Relaxed point defects in Zn2As2O7 (Fdd2)

Each is one defect in a periodic cell, named by the atoms that it adds and removes. Nearby atoms may have rearranged, and its site needn't be the most stable one. Unless it was free, the lattice is the bulk crystal's, which may come from another functional.

One O vacancy (As16O55Zn16), relaxed in r2SCAN:
87
Lattice="0 -7.8054 6.4073 0 -3.9027 -9.611 10.7473 -7.8054 -22.4256" pbc="T T T"
O 10.321 -10.46 -28.675
As 9.628 -12.848 -25.679
O 10.387 -14.333 -25.47
O 8.887 -12.198 -24.346
O 8.639 -8.983 -23.85
As 9.568 -16.776 -22.467
As 9.601 -8.965 -22.458
Zn 9.191 -12.213 -22.406
O 7.501 -10.928 -22.253
O 10.34 -10.464 -22.263
O 8.793 -16.144 -21.148
O 8.81 -8.337 -21.147
As 6.531 -10.893 -20.864
O 8.588 -12.904 -20.635
O 7.307 -10.264 -19.54
Zn 9.185 -16.105 -19.233
As 9.552 -12.878 -19.247
Zn 9.155 -8.306 -19.227
O 7.487 -14.86 -19.051
O 10.332 -14.358 -19.059
O 7.5 -7.052 -19.052
O 8.781 -12.264 -17.915
As 6.491 -14.855 -17.688
As 6.505 -6.983 -17.676
Zn 6.93 -10.232 -17.615
O 5.785 -8.501 -17.462
O 8.649 -9.004 -17.441
O 7.351 -6.431 -16.352
O 7.237 -14.277 -16.335
Zn 9.226 -12.154 -16.007
O 7.527 -10.908 -15.84
O 5.256 -9.879 -14.974
As 6.557 -10.922 -14.454
As 4.171 -8.635 -14.454
Zn 6.991 -6.394 -14.455
Zn 6.923 -14.163 -14.411
O 5.046 -7.187 -14.382
O 8.616 -12.895 -14.255
O 5.818 -12.416 -14.299
Zn 3.965 -5.524 -14.118
O 7.326 -10.258 -13.146
O 3.39 -9.045 -13.062
O 5.305 -13.683 -11.764
O 5.284 -5.881 -11.78
O 1.942 -7.11 -11.493
O 5.016 -11.018 -11.267
Zn 6.869 -10.281 -11.228
Zn 3.903 -9.333 -11.173
As 4.173 -4.661 -11.18
As 4.083 -12.484 -11.095
O 5.771 -8.468 -11.054
O 3.421 -5.204 -9.817
Zn 1.507 -7.323 -9.596
O 3.195 -8.567 -9.43
O 5.243 -9.869 -8.599
O 1.959 -11.105 -8.281
O 1.969 -3.122 -8.205
O 5.737 -12.466 -7.975
As 4.168 -8.61 -8.042
O 5.032 -7.167 -7.946
Zn 3.903 -5.41 -7.941
O 2.162 -6.627 -7.832
O 3.439 -9.118 -6.646
As 1.172 -6.657 -6.46
Zn 1.507 -11.185 -6.369
O 0.326 -5.202 -6.387
Zn 1.44 -3.492 -6.356
O 3.185 -12.448 -6.154
O 3.197 -4.655 -6.225
O 1.944 -7.124 -5.08
O 5.01 -11.022 -4.697
Zn 3.888 -9.225 -4.715
O 2.193 -2.631 -4.664
O 2.183 -10.517 -4.6
O 0.136 -3.965 -3.821
As 1.199 -2.702 -3.266
As 1.212 -10.516 -3.215
O 0.344 -9.08 -3.17
Zn 1.557 -7.346 -3.176
O 0.349 -1.26 -3.175
O 3.217 -8.528 -3.017
O 2.167 -6.628 -1.395
O 0.072 -7.881 -0.561
As 1.179 -6.648 -0.025
O 0.351 -5.192 0.093
O 0.052 -3.982 2.649
O 0.149 -7.909 5.901
